Relaxed structures from a DFT study of interstitial H in amorphous In-Ga-Zn oxide (In:Ga:Zn = 1:2:1)

They can include metastable forms and reference structures, such as a clean host or a free molecule. Learned potentials proposed many of the starting structures, and made any amorphous part.

A periodic cell (Ga36HIn18O99Zn18, charge -1), relaxed in HSE06:
172
Lattice="12.8322 0 0 0 12.8322 0 0 0 12.8322" pbc="T T T"
Ga 2.241 12.138 0.043
Zn 7.553 1.485 0.105
Zn 2.183 2.291 0.13
O 9.544 7.041 0.166
O 6.764 7.975 0.174
O 11.854 9.04 0.34
O 8.707 10.18 0.385
O 12.363 6.269 0.543
O 10.606 12.408 0.611
O 5.903 10.353 0.69
O 4.578 0.171 0.765
O 4.237 8.106 0.776
O 7.718 12.543 0.823
Ga 10.13 2.756 0.892
O 6.395 2.783 1.022
O 4.286 5.305 0.999
O 1.531 3.687 1.19
O 1.566 7.745 1.178
O 2.951 10.774 1.204
In 12.453 0.072 1.406
O 1.656 0.654 1.412
O 11.764 2.122 1.421
Ga 7.402 9.295 1.458
O 7.328 5.635 1.632
Ga 4.671 11.341 1.609
Ga 9.221 11.668 1.653
Zn 5.091 1.647 2.006
In 5.489 6.821 1.979
Ga 2.295 9.249 2.027
Zn 8.946 6.715 2.116
Ga 11.928 9.409 2.129
Ga 0.082 3.307 2.229
Ga 7.335 3.89 2.19
H 8.874 8.384 2.248
O 8.991 3.01 2.345
Zn 3.169 4.302 2.281
In 0.274 6.411 2.429
O 10.696 10.694 2.678
O 3.69 2.56 2.897
O 6.509 8.382 2.881
O 0.734 9.822 2.929
O 7.78 10.649 2.944
O 8.883 0.22 3.038
O 12.058 4.715 2.963
Zn 2.18 1.36 3.158
O 11.733 7.863 3.159
O 1.935 5.46 3.421
O 4.891 11.111 3.428
O 3.306 8.695 3.465
O 12.422 12.79 3.48
O 5.978 0.804 3.684
O 6.565 3.756 3.837
O 4.713 5.972 3.765
O 9.613 6.025 3.814
Ga 7.348 12.298 3.757
Ga 9.25 1.795 3.868
O 0.649 2.516 3.887
Ga 7.547 9.192 4.187
Zn 3.009 6.901 4.297
Ga 11.341 11.463 4.252
Ga 10.411 7.558 4.424
Zn 10.757 4.579 4.452
O 10.738 2.594 4.563
Ga 4.476 9.531 4.616
Ga 12.071 1.31 4.735
O 2.435 0.351 4.772
In 4.368 12.58 4.849
Ga 5.819 5.117 4.91
Zn 0.648 9.213 4.886
In 1.285 4.235 5.036
O 9.112 8.769 4.955
Ga 6.233 2.198 5.056
O 10.473 12.831 5.142
O 8.048 1.893 5.278
O 6.177 9.207 5.431
O 1.208 7.392 5.463
O 11.875 10.248 5.478
O 7.51 11.79 5.496
O 12.387 4.965 5.906
O 3.904 8.013 5.911
O 4.114 10.812 5.937
O 5.611 3.684 6.104
O 6.56 6.375 6.056
O 11.136 7.508 6.099
O 5.12 1.066 6.229
O 2.737 5.331 6.317
O 12.765 0.918 6.393
Ga 1.774 0.955 6.4
O 2.083 2.784 6.45
O 9.418 4.4 6.553
In 9.238 12.205 6.625
Ga 12.676 6.714 6.705
O 1.387 9.875 6.683
Ga 5.519 7.725 6.819
Zn 8.957 2.603 6.859
Zn 9.756 8.805 6.859
Zn 6.754 10.576 6.876
Zn 8.158 5.777 7.05
Ga 2.641 7.122 7.01
Ga 2.838 10.76 7.233
Zn 11.139 4.415 7.396
O 2.539 12.559 7.543
Ga 2.868 4.002 7.552
O 8.699 10.407 7.598
In 12.502 10.398 7.621
O 9.294 1.033 7.892
Ga 5.925 3.575 7.91
Ga 5.238 0.59 8.027
O 8.721 7.405 7.992
O 11.005 11.803 8.008
O 1.164 7.07 8.096
O 6.242 8.923 8.108
O 4.276 6.919 8.152
O 6.095 11.829 8.246
In 11.711 0.843 8.378
O 6.547 1.903 8.373
O 11.706 5.986 8.384
O 11.615 2.935 8.495
O 7.096 4.813 8.481
O 11.115 9.083 8.475
O 4.27 3.631 8.617
O 3.387 10.062 8.852
O 0.88 1.359 9.051
O 1.81 4.276 9.121
Ga 7.564 8.248 9.228
Zn 5.258 10.425 9.27
Ga 0.44 3.05 9.41
In 10.363 7.263 9.394
In 9.831 10.577 9.403
O 4.132 0.691 9.496
O 0.612 11.26 9.493
In 7.988 1.079 9.631
In 2.184 12.715 9.711
In 0.459 5.962 9.833
O 8.856 2.956 9.857
Ga 4.75 6.969 9.903
Ga 7.942 4.511 10.063
O 6.545 7.166 10.29
O 8.976 8.825 10.339
Zn 3.493 3.989 10.362
O 11.236 0.989 10.512
O 9.197 5.807 10.485
Ga 2.644 9.653 10.528
O 8.798 12.176 10.571
In 10.68 3.006 10.809
O 12.533 4.025 10.765
O 6.138 10.095 10.933
O 4.187 5.649 11.025
O 11.691 7.027 11.02
O 3.978 8.384 10.976
O 10.962 10.858 11.149
O 0.995 9.192 11.246
Ga 12.788 10.735 11.183
O 6.607 0.731 11.289
O 3.003 11.3 11.273
In 4.552 0.965 11.517
O 1.498 6.611 11.459
O 6.988 4.602 11.634
O 2.392 0.849 11.708
Ga 10.309 12.731 11.663
O 3.973 2.948 11.929
In 7.764 6.493 12.021
In 7.239 11.468 11.988
Ga 5.321 8.982 12.278
O 9.424 1.723 12.357
Ga 10.898 5.923 12.375
Ga 0.271 7.752 12.401
Zn 10.047 9.052 12.376
Zn 5.364 4.168 12.578
O 10.343 4.189 12.579
In 3.143 6.654 12.614
O 0.44 11.734 12.652

A periodic cell (Ga36HIn18O99Zn18, charge +1), relaxed in r2SCAN:
172
Lattice="12.8322 0 0 0 12.8322 0 0 0 12.8322" pbc="T T T"
Ga 2.246 12.154 0.014
Zn 7.518 1.489 0.066
Zn 2.145 2.31 0.059
O 6.726 7.988 0.166
O 11.84 9.086 0.296
O 9.47 7.076 0.399
O 8.751 10.156 0.439
O 10.601 12.47 0.595
O 4.535 0.179 0.728
O 5.856 10.364 0.668
O 7.705 12.525 0.736
O 12.339 6.316 0.802
Ga 10.081 2.731 0.913
O 4.258 8.117 0.865
O 6.333 2.723 0.997
O 4.304 5.287 1.043
O 1.538 3.726 1.122
O 1.592 7.756 1.222
O 2.934 10.791 1.189
In 12.463 0.099 1.382
O 1.662 0.693 1.39
O 11.755 2.16 1.418
Ga 7.356 9.382 1.368
O 7.288 5.515 1.543
Ga 4.639 11.376 1.602
Ga 9.211 11.722 1.607
Zn 5.018 1.635 1.996
In 5.568 6.809 1.962
Ga 2.282 9.292 2.03
Ga 11.84 9.48 2.078
Ga 0.11 3.343 2.156
Ga 7.294 3.788 2.175
Zn 3.165 4.251 2.245
Zn 8.807 6.599 2.225
H 11.346 5.123 2.263
O 8.96 2.954 2.376
In 0.384 6.656 2.732
O 7.352 8.031 2.722
O 10.608 10.747 2.672
O 11.955 4.771 2.931
O 0.668 9.851 2.863
O 7.612 10.596 2.913
O 8.765 0.184 3
O 3.663 2.545 2.958
O 11.518 7.933 3.056
Zn 2.149 1.341 3.159
O 1.986 5.366 3.431
O 4.851 11.123 3.425
O 12.388 0.002 3.467
O 3.249 8.722 3.504
O 5.921 0.805 3.686
Ga 7.239 12.258 3.737
O 0.616 2.589 3.828
O 6.515 3.752 3.824
O 4.808 6.16 3.813
Ga 9.249 1.685 3.929
O 9.598 6.046 3.872
Ga 7.602 9.203 4.194
Ga 11.279 11.527 4.237
Zn 3.006 6.897 4.346
O 10.706 2.633 4.544
Ga 10.403 7.605 4.468
Ga 4.405 9.566 4.632
Ga 12.073 1.39 4.688
Zn 10.59 4.58 4.699
O 2.346 0.333 4.782
Zn 0.596 9.314 4.809
Ga 5.846 5.139 4.907
O 0.917 7.346 4.903
In 4.302 12.608 4.859
O 9.157 8.857 5.007
O 10.365 0.086 5.072
Ga 6.197 2.211 5.06
In 1.357 4.182 5.074
O 8.016 1.893 5.312
O 6.12 9.093 5.275
O 11.839 10.32 5.465
O 7.487 11.697 5.461
O 12.408 4.951 5.888
O 6.633 6.377 6.049
O 3.852 7.982 5.99
O 4.148 10.812 5.981
O 5.581 3.716 6.107
O 11.128 7.485 6.136
O 5.091 1.081 6.236
O 2.772 5.331 6.342
Ga 1.712 0.921 6.444
O 12.704 0.984 6.359
O 2.128 2.743 6.46
O 9.492 4.444 6.525
Ga 12.758 6.743 6.518
O 1.366 9.763 6.61
In 9.212 12.211 6.611
Ga 5.58 7.731 6.757
Zn 8.963 2.647 6.853
Zn 9.774 8.821 6.917
Zn 6.738 10.579 6.885
Zn 8.213 5.817 7.069
Ga 2.844 7.019 7.236
Ga 2.804 10.664 7.216
Zn 11.195 4.48 7.467
O 2.428 12.448 7.528
Ga 2.905 3.956 7.57
O 8.68 10.421 7.612
In 12.519 10.399 7.618
O 9.33 1.07 7.867
Ga 5.948 3.61 7.91
O 1.175 7.074 7.921
Ga 5.259 0.609 8.028
O 8.739 7.43 8.04
O 6.265 8.938 8.05
O 11.011 11.819 7.972
O 4.414 6.84 8.221
In 11.647 0.901 8.342
O 6.576 1.926 8.34
O 6.092 11.832 8.263
O 11.633 2.993 8.542
O 7.153 4.834 8.455
O 11.73 6.019 8.475
O 11.122 9.092 8.502
O 4.305 3.659 8.659
O 3.371 9.947 8.829
O 0.889 1.35 8.95
O 1.822 4.288 9.122
Zn 5.215 10.424 9.243
Ga 7.562 8.286 9.259
O 4.087 0.717 9.438
Ga 0.473 3.019 9.443
In 9.845 10.616 9.39
In 10.376 7.28 9.472
O 0.622 11.172 9.512
In 8.021 1.14 9.622
In 2.148 12.688 9.685
O 8.911 3.013 9.819
In 0.436 5.927 9.889
Ga 4.804 6.934 9.993
Ga 7.956 4.543 10.066
O 6.587 7.168 10.324
Zn 3.466 4 10.385
O 8.99 8.865 10.388
O 11.251 1.03 10.503
Ga 2.62 9.638 10.532
O 8.808 12.21 10.546
O 9.199 5.831 10.572
O 12.614 3.975 10.845
In 10.702 3.074 10.855
O 6.133 10.053 10.889
O 3.949 8.35 11.023
O 4.193 5.631 11.1
O 6.586 0.746 11.237
O 11.655 7.023 11.175
Ga 12.778 10.679 11.22
O 10.951 10.873 11.164
O 3.034 11.292 11.248
O 1.003 9.146 11.296
In 4.523 0.982 11.466
O 1.459 6.557 11.533
O 6.971 4.566 11.618
Ga 10.319 12.771 11.64
O 2.347 0.852 11.658
O 3.934 2.951 11.942
In 7.201 11.5 11.881
In 7.767 6.448 12.104
O 9.392 1.764 12.325
Ga 5.276 8.981 12.272
Zn 10.066 9.144 12.27
Ga 0.256 7.721 12.491
Zn 5.345 4.17 12.568
Ga 10.874 6.002 12.583
O 0.445 11.73 12.649
O 10.362 4.238 12.692
In 3.125 6.643 12.692

A periodic cell (Ga36HIn18O99Zn18, charge +1), relaxed in HSE06:
172
Lattice="12.8322 0 0 0 12.8322 0 0 0 12.8322" pbc="T T T"
Ga 2.232 12.148 0.005
Zn 7.528 1.481 0.064
Zn 2.163 2.299 0.073
O 6.743 8.001 0.155
O 11.835 9.087 0.311
O 9.457 7.051 0.409
O 8.756 10.151 0.461
O 10.61 12.465 0.588
O 4.55 0.172 0.725
O 5.848 10.355 0.684
O 7.719 12.513 0.721
O 12.338 6.327 0.816
O 4.279 8.081 0.842
Ga 10.09 2.743 0.922
O 6.349 2.718 1.002
O 4.289 5.287 1.029
O 1.531 3.714 1.124
O 1.589 7.773 1.227
O 2.927 10.787 1.176
In 12.461 0.108 1.379
O 1.652 0.681 1.388
O 11.757 2.163 1.428
Ga 7.348 9.387 1.372
O 7.266 5.502 1.567
Ga 4.628 11.372 1.6
Ga 9.219 11.721 1.597
Zn 5.039 1.619 2.001
In 5.562 6.791 1.953
Ga 2.259 9.31 2.042
Ga 11.834 9.479 2.088
Ga 0.113 3.341 2.165
Ga 7.294 3.778 2.188
Zn 3.155 4.252 2.24
Zn 8.781 6.591 2.23
H 11.38 5.138 2.258
O 8.96 2.947 2.375
In 0.395 6.664 2.731
O 7.332 8.029 2.714
O 10.607 10.749 2.674
O 3.663 2.536 2.923
O 11.972 4.775 2.928
O 0.658 9.876 2.866
O 7.593 10.586 2.934
O 8.769 0.176 2.992
O 11.537 7.94 3.072
Zn 2.154 1.343 3.153
O 1.981 5.364 3.439
O 4.817 11.131 3.424
O 12.373 0.009 3.46
O 3.261 8.724 3.482
O 5.932 0.787 3.701
O 0.621 2.592 3.835
O 6.514 3.736 3.832
O 4.819 6.138 3.801
Ga 7.259 12.252 3.752
Ga 9.258 1.673 3.923
O 9.618 6.048 3.861
Ga 7.591 9.181 4.19
Ga 11.271 11.535 4.234
Zn 3.025 6.9 4.327
O 10.71 2.625 4.535
Ga 10.409 7.601 4.469
Ga 4.399 9.575 4.62
Ga 12.079 1.39 4.688
Zn 10.594 4.577 4.698
O 2.369 0.346 4.781
Zn 0.581 9.34 4.813
Ga 5.846 5.124 4.908
O 0.93 7.371 4.869
In 4.31 12.601 4.872
O 9.141 8.824 5.007
O 10.358 0.088 5.071
Ga 6.211 2.195 5.068
In 1.363 4.18 5.074
O 8.03 1.894 5.303
O 6.109 9.096 5.269
O 11.82 10.336 5.47
O 7.506 11.713 5.477
O 12.431 4.968 5.881
O 3.85 7.966 5.976
O 4.114 10.807 5.968
O 5.605 3.7 6.111
O 6.62 6.367 6.052
O 11.153 7.487 6.128
O 5.102 1.067 6.243
O 2.774 5.314 6.345
Ga 1.712 0.916 6.432
O 12.708 0.972 6.355
O 2.109 2.742 6.467
O 9.516 4.447 6.529
Ga 12.797 6.764 6.462
O 1.341 9.799 6.615
In 9.225 12.22 6.62
Ga 5.575 7.733 6.746
Zn 8.994 2.645 6.828
Zn 9.783 8.815 6.914
Zn 6.761 10.58 6.891
Zn 8.206 5.802 7.073
Ga 2.849 7.004 7.226
Ga 2.791 10.675 7.222
Zn 11.223 4.511 7.47
O 2.431 12.46 7.531
Ga 2.884 3.95 7.58
O 8.701 10.433 7.609
In 12.505 10.407 7.626
O 9.322 1.074 7.871
Ga 5.944 3.591 7.914
O 1.173 7.066 7.88
Ga 5.256 0.594 8.037
O 8.758 7.417 8.036
O 6.282 8.928 8.038
O 11.012 11.831 7.983
O 4.41 6.861 8.218
In 11.652 0.902 8.35
O 6.067 11.812 8.251
O 6.561 1.911 8.369
O 11.642 2.986 8.513
O 7.162 4.799 8.457
O 11.727 6.011 8.537
O 11.117 9.102 8.503
O 4.297 3.659 8.646
O 3.357 9.948 8.826
O 0.872 1.337 8.979
O 1.81 4.28 9.131
Ga 7.577 8.266 9.237
Zn 5.211 10.403 9.241
Ga 0.46 3.014 9.432
In 9.842 10.62 9.387
O 4.09 0.696 9.45
In 10.383 7.288 9.482
O 0.618 11.18 9.504
In 8.029 1.151 9.626
In 2.148 12.69 9.687
O 8.907 3.014 9.865
In 0.416 5.902 9.93
Ga 4.796 6.955 9.988
Ga 7.955 4.549 10.077
O 6.577 7.19 10.314
Zn 3.487 4.007 10.38
O 8.988 8.873 10.368
O 11.232 1.035 10.499
Ga 2.61 9.638 10.529
O 8.804 12.217 10.545
O 9.176 5.857 10.563
O 12.6 3.955 10.838
In 10.701 3.062 10.873
O 6.11 10.086 10.91
O 3.951 8.368 11.017
O 4.169 5.655 11.081
O 6.585 0.747 11.236
O 11.642 7.027 11.196
Ga 12.78 10.693 11.207
O 10.95 10.876 11.153
O 3.001 11.292 11.239
O 0.99 9.153 11.289
In 4.526 0.98 11.467
O 1.449 6.569 11.541
O 6.96 4.606 11.618
Ga 10.314 12.773 11.64
O 2.364 0.846 11.664
O 3.951 2.945 11.93
In 7.191 11.514 11.875
In 7.769 6.475 12.086
O 9.406 1.766 12.345
Ga 5.283 8.981 12.274
Zn 10.073 9.174 12.268
Ga 0.25 7.734 12.5
Zn 5.354 4.158 12.584
Ga 10.873 6.009 12.604
O 0.431 11.744 12.639
O 10.381 4.238 12.692
In 3.125 6.645 12.68

A periodic cell (Ga36HIn18O99Zn18, charge +1), relaxed in r2SCAN:
172
Lattice="12.8322 0 0 0 12.8322 0 0 0 12.8322" pbc="T T T"
Zn 2.182 2.307 0.027
Ga 2.283 12.164 0.012
Zn 7.539 1.464 0.071
O 6.869 7.99 0.145
O 11.853 9.087 0.299
O 9.548 7.034 0.432
O 8.795 10.167 0.461
O 5.884 10.327 0.579
O 10.622 12.514 0.604
O 4.534 0.139 0.705
O 12.48 6.332 0.716
O 4.378 8.019 0.786
O 7.707 12.507 0.752
Ga 10.117 2.754 0.917
O 6.361 2.69 1.014
O 4.342 5.246 1.043
O 1.633 3.726 1.095
O 1.645 7.782 1.204
O 2.935 10.768 1.179
In 12.499 0.144 1.362
O 1.71 0.695 1.374
O 11.813 2.2 1.365
Ga 7.405 9.363 1.377
O 7.366 5.487 1.544
Ga 4.66 11.316 1.552
Ga 9.241 11.75 1.609
In 5.638 6.761 1.936
Zn 5.039 1.588 1.973
Ga 0.157 3.413 2.095
Ga 2.218 9.326 2.055
Ga 11.779 9.45 2.09
Ga 7.344 3.756 2.174
Zn 3.219 4.233 2.275
Zn 8.901 6.549 2.259
O 9.011 2.938 2.401
In 0.357 6.633 2.689
O 7.41 7.991 2.719
O 10.582 10.749 2.687
O 12.209 4.808 2.935
O 0.604 9.824 2.883
O 7.571 10.557 2.929
O 8.753 0.184 3.014
O 3.732 2.523 2.981
O 11.412 7.884 3.026
Zn 2.185 1.36 3.139
O 12.354 0.024 3.442
O 2.098 5.421 3.42
O 4.855 11.122 3.388
O 3.237 8.753 3.489
O 5.939 0.792 3.679
Ga 7.241 12.228 3.742
O 0.663 2.56 3.784
O 6.534 3.782 3.814
O 4.872 6.222 3.806
Ga 9.284 1.635 4.017
O 9.563 5.959 3.989
Zn 10.87 4.55 4.228
Ga 7.578 9.156 4.2
Ga 11.276 11.552 4.234
Zn 3.037 6.928 4.314
Ga 10.372 7.567 4.506
O 10.73 2.657 4.57
Ga 4.398 9.594 4.61
O 2.339 0.311 4.749
Ga 12.134 1.436 4.652
Zn 0.553 9.288 4.831
In 4.3 12.622 4.816
Ga 5.859 5.174 4.901
O 0.852 7.332 4.907
Ga 6.18 2.236 5.011
In 1.3 4.245 4.978
O 9.115 8.813 5.045
O 10.33 0.105 5.073
O 8 1.955 5.335
O 6.09 9.089 5.273
O 11.821 10.343 5.469
O 7.488 11.694 5.479
H 9.122 4.523 5.813
O 12.344 4.949 5.869
O 3.799 8 5.986
O 4.158 10.841 5.967
O 5.572 3.745 6.078
O 6.578 6.411 6.096
O 5.075 1.108 6.2
O 11.089 7.506 6.172
O 12.691 0.948 6.328
O 2.699 5.343 6.345
Ga 1.7 0.934 6.396
O 2.047 2.766 6.386
Ga 12.708 6.734 6.533
O 1.371 9.775 6.608
In 9.241 12.147 6.62
O 9.182 4.409 6.777
Ga 5.517 7.782 6.779
Zn 6.748 10.584 6.907
Zn 9.728 8.804 6.961
Zn 8.571 2.514 7.112
Ga 2.791 7.022 7.225
Ga 2.802 10.701 7.197
Zn 11.164 4.445 7.37
Zn 7.962 5.972 7.361
Ga 2.777 3.95 7.548
O 2.436 12.489 7.501
In 12.524 10.375 7.626
O 8.677 10.408 7.666
O 9.283 0.952 7.934
Ga 5.823 3.631 7.888
O 1.124 7.088 7.929
Ga 5.276 0.638 7.974
O 11.031 11.798 7.973
O 6.221 8.982 8.069
O 6.644 1.984 8.225
O 4.37 6.855 8.214
O 8.648 7.542 8.171
In 11.631 0.894 8.32
O 6.176 11.907 8.294
O 11.66 5.986 8.436
O 11.557 2.986 8.492
O 11.129 9.075 8.527
O 4.184 3.558 8.612
O 6.919 4.876 8.589
O 3.387 10.036 8.826
O 0.862 1.38 8.934
O 1.752 4.293 9.122
Zn 5.226 10.494 9.235
O 4.127 0.715 9.402
Ga 0.387 3.033 9.435
In 9.887 10.603 9.422
In 10.332 7.255 9.494
Ga 7.47 8.462 9.451
O 0.65 11.202 9.5
In 7.959 1.035 9.638
In 2.155 12.726 9.648
O 8.815 2.965 9.74
In 0.387 5.946 9.872
Ga 4.793 6.908 9.982
Ga 7.868 4.484 10.096
Zn 3.432 3.982 10.363
O 6.56 7.171 10.39
O 11.233 1.067 10.481
O 9.156 5.754 10.521
O 9.046 8.868 10.485
Ga 2.675 9.673 10.542
O 8.832 12.175 10.586
In 10.605 3.098 10.82
O 12.521 4.003 10.814
O 6.332 9.948 10.762
O 4.007 8.388 10.976
O 4.174 5.602 11.079
O 6.585 0.685 11.244
O 11.65 7.009 11.158
Ga 12.816 10.722 11.21
O 11.001 10.925 11.169
O 3.116 11.329 11.25
O 1.048 9.199 11.299
In 4.523 0.928 11.445
O 1.508 6.619 11.454
O 2.343 0.856 11.621
Ga 10.355 12.787 11.638
O 6.981 4.519 11.686
O 3.966 2.914 11.896
In 7.264 11.434 11.902
In 7.851 6.375 12.147
Ga 5.388 8.875 12.206
O 9.392 1.787 12.324
Zn 10.082 9.094 12.29
Ga 0.312 7.763 12.454
Zn 5.34 4.122 12.579
Ga 10.971 5.969 12.641
O 0.479 11.753 12.648
O 10.327 4.25 12.667
In 3.124 6.596 12.707

A periodic cell (Ga36HIn18O99Zn18, charge +1), relaxed in HSE06:
172
Lattice="12.8322 0 0 0 12.8322 0 0 0 12.8322" pbc="T T T"
Zn 2.16 2.321 0.005
Ga 2.22 12.164 0.02
Zn 7.541 1.456 0.143
O 6.775 8.039 0.139
O 11.819 9.081 0.343
O 9.479 7.047 0.372
O 8.758 10.167 0.473
O 10.588 12.504 0.631
O 12.394 6.316 0.719
O 5.837 10.359 0.7
O 4.551 0.193 0.753
Ga 10.133 2.801 0.767
O 4.285 8.075 0.8
O 7.694 12.501 0.825
O 6.396 2.733 1.041
O 4.295 5.295 0.996
O 1.606 3.741 1.063
O 1.586 7.782 1.217
O 2.906 10.811 1.222
O 11.797 2.226 1.32
In 12.453 0.164 1.384
O 1.658 0.693 1.379
Ga 7.346 9.401 1.388
O 7.229 5.568 1.496
Ga 4.616 11.383 1.613
Ga 9.225 11.735 1.666
In 5.543 6.812 1.93
Zn 5.082 1.642 2.02
Ga 0.146 3.43 2.067
Ga 2.214 9.316 2.053
Ga 11.789 9.445 2.129
O 9.132 3.338 2.212
Ga 7.354 3.856 2.152
Zn 3.187 4.268 2.227
Zn 8.762 6.638 2.178
In 0.308 6.581 2.67
O 7.323 8.041 2.712
O 10.585 10.746 2.727
O 3.722 2.573 2.943
O 0.615 9.857 2.893
O 12.155 4.756 2.986
O 7.64 10.58 2.96
O 8.71 0.254 3.056
Zn 2.23 1.362 3.115
O 11.461 7.876 3.07
O 2.048 5.422 3.387
O 4.893 11.18 3.44
O 12.255 0.044 3.466
Zn 10.388 4.284 3.516
O 3.276 8.771 3.474
O 5.945 0.83 3.741
O 0.703 2.571 3.74
O 6.649 3.78 3.843
O 9.468 5.957 3.841
O 4.84 6.168 3.786
Ga 7.2 12.222 3.756
Ga 7.611 9.153 4.207
Zn 3.016 6.934 4.306
Ga 11.278 11.516 4.292
Ga 9.344 1.344 4.361
O 10.693 2.568 4.475
Ga 10.378 7.437 4.485
Ga 12.219 1.51 4.606
Ga 4.412 9.602 4.622
O 2.373 0.334 4.749
Zn 0.581 9.302 4.831
Ga 5.866 5.151 4.877
O 0.927 7.36 4.885
In 4.321 12.643 4.899
In 1.349 4.23 4.962
O 9.139 8.718 5.021
Ga 6.254 2.227 5.069
O 10.271 12.776 5.228
O 6.114 9.101 5.272
O 8.036 1.929 5.519
O 11.834 10.303 5.503
O 7.462 11.709 5.502
H 9.317 4.323 5.802
O 3.825 8.013 5.979
O 4.164 10.835 5.986
O 5.615 3.729 6.081
O 12.623 4.929 6.067
O 6.581 6.396 6.061
O 11.128 7.38 6.139
O 12.699 0.986 6.293
O 5.119 1.108 6.268
O 2.811 5.35 6.299
Ga 1.711 0.937 6.401
O 2.109 2.756 6.366
Ga 12.817 6.736 6.464
O 1.373 9.806 6.623
O 9.307 4.36 6.765
Ga 5.526 7.753 6.766
In 9.129 12.115 6.772
Zn 9.808 8.774 6.909
Zn 6.686 10.551 6.878
Zn 8.039 5.897 7.221
Ga 2.82 7.01 7.209
Ga 2.811 10.703 7.218
Zn 8.609 2.552 7.314
Zn 11.276 4.455 7.349
Ga 2.84 3.963 7.5
O 2.45 12.493 7.503
In 12.53 10.363 7.65
O 8.663 10.326 7.69
Ga 5.864 3.61 7.895
O 1.158 7.093 7.912
Ga 5.317 0.621 8.037
O 9.28 0.914 8.045
O 11.026 11.77 8.008
O 8.723 7.457 8.073
O 6.233 8.946 8.06
O 4.385 6.866 8.208
In 11.651 0.85 8.335
O 6.658 1.97 8.339
O 6.16 11.857 8.274
O 11.588 2.943 8.489
O 7.032 4.827 8.518
O 11.128 9.062 8.504
O 4.223 3.558 8.592
O 11.658 5.923 8.555
O 3.378 10.043 8.848
O 0.877 1.334 8.912
O 1.802 4.295 9.058
Ga 0.47 3.019 9.347
Ga 7.554 8.339 9.277
Zn 5.228 10.488 9.274
In 9.871 10.573 9.437
O 4.153 0.661 9.457
In 10.364 7.253 9.478
O 0.648 11.195 9.51
O 8.874 3.013 9.711
In 2.175 12.706 9.662
In 8.004 1.091 9.775
In 0.41 5.913 9.884
Ga 4.778 6.974 9.977
Ga 7.915 4.529 10.089
Zn 3.477 4.01 10.333
O 6.554 7.222 10.324
O 8.994 8.863 10.416
O 11.231 1.022 10.49
O 9.109 5.861 10.521
Ga 2.624 9.671 10.542
O 8.808 12.156 10.629
In 10.723 3.076 10.699
O 12.645 3.937 10.771
O 6.14 10.098 10.916
O 4.155 5.652 11.048
O 3.956 8.394 10.996
O 11.634 7.052 11.166
Ga 12.798 10.726 11.218
O 10.979 10.894 11.176
O 6.584 0.717 11.306
O 1.006 9.195 11.313
O 3.026 11.316 11.275
In 4.521 0.952 11.49
O 1.462 6.617 11.474
O 2.354 0.854 11.637
O 6.96 4.579 11.635
Ga 10.338 12.76 11.66
O 3.974 2.938 11.88
In 7.237 11.47 11.961
In 7.754 6.474 12.078
O 9.359 1.758 12.282
Ga 5.296 8.979 12.257
Zn 10.051 9.09 12.317
O 10.397 4.24 12.467
Ga 0.258 7.757 12.474
Zn 5.342 4.156 12.573
Ga 10.908 5.993 12.577
In 3.101 6.637 12.666
O 0.42 11.779 12.652
